Relaxed point defects in Nb4O5 (P42/nmc)

Each is one defect in a periodic cell, named by the atoms that it adds and removes. Nearby atoms may have rearranged, and its site needn't be the most stable one. Unless it was free, the lattice is the bulk crystal's, which may come from another functional.

One interstitial O atom (Nb32O41, net moment 0.7 μB), relaxed in r2SCAN with the lattice free:
73
Lattice="0 0 -9.6819 -6.6326 6.7214 4.841 6.632 6.721 -4.841" pbc="T T T"
O 3.106 3.623 -10.889
O 3.105 6.456 -10.89
O 3.071 10.323 -10.899
Nb 4.976 6.718 -10.068
Nb 1.673 9.769 -9.462
Nb 1.677 3.043 -9.447
Nb 1.677 7.039 -9.448
O -0.227 0.238 -8.471
O -0.211 3.133 -8.469
O 1.736 5.037 -8.482
O -0.211 6.944 -8.47
O 3.585 7.036 -8.49
O -0.229 9.84 -8.472
Nb -0.296 5.039 -7.489
Nb -0.315 11.76 -7.505
Nb 3.636 5.039 -7.332
Nb 0.362 1.699 -7.087
Nb 0.362 8.379 -7.088
Nb 3.022 8.43 -7.057
O -1.653 1.717 -6.064
O 0.254 3.603 -6.058
O 3.079 3.576 -6.062
O -3.563 6.475 -6.058
O 0.252 6.476 -6.058
O 3.079 6.502 -6.063
O -1.656 8.362 -6.064
O 4.978 8.391 -5.976
O 0.218 10.343 -6.049
O 3.065 10.329 -6.042
O 0.217 13.176 -6.048
Nb -1.654 10.082 -5.227
Nb 4.977 6.435 -5.058
Nb -1.654 3.735 -5.048
Nb -1.655 6.343 -5.048
Nb 1.649 3.05 -4.62
Nb -4.959 7.028 -4.62
Nb 1.649 7.03 -4.621
Nb 1.646 9.761 -4.607
O -1.655 11.76 -4.097
O -4.975 5.041 -3.676
O 1.666 5.038 -3.676
O -0.261 0.317 -3.649
O -3.073 3.145 -3.625
O -0.237 3.143 -3.625
O -3.072 6.935 -3.625
O -0.237 6.933 -3.625
O 3.551 6.959 -3.631
O -3.049 9.762 -3.649
O -0.262 9.763 -3.649
O 3.533 9.855 -3.63
O 1.587 11.762 -3.641
Nb 3.637 5.039 -2.664
Nb -3.01 5.039 -2.612
Nb -0.299 5.039 -2.612
Nb -0.313 11.76 -2.491
Nb 0.3 1.71 -2.215
Nb -3.61 8.368 -2.215
Nb 0.301 8.369 -2.216
Nb 2.961 8.42 -2.247
O 0.259 3.609 -1.2
O -3.568 6.47 -1.2
O 0.257 6.471 -1.201
O 0.243 10.298 -1.222
O -1.655 8.408 -1.135
Nb -1.655 3.679 -0.206
Nb -1.655 6.399 -0.206
Nb -1.655 10.365 -0.217
Nb -4.986 7.036 0.235
O -3.099 6.945 1.212
O -3.082 9.84 1.211
Nb -3.014 5.039 2.193
Nb -3.671 8.379 2.595
O -6.389 6.502 3.62
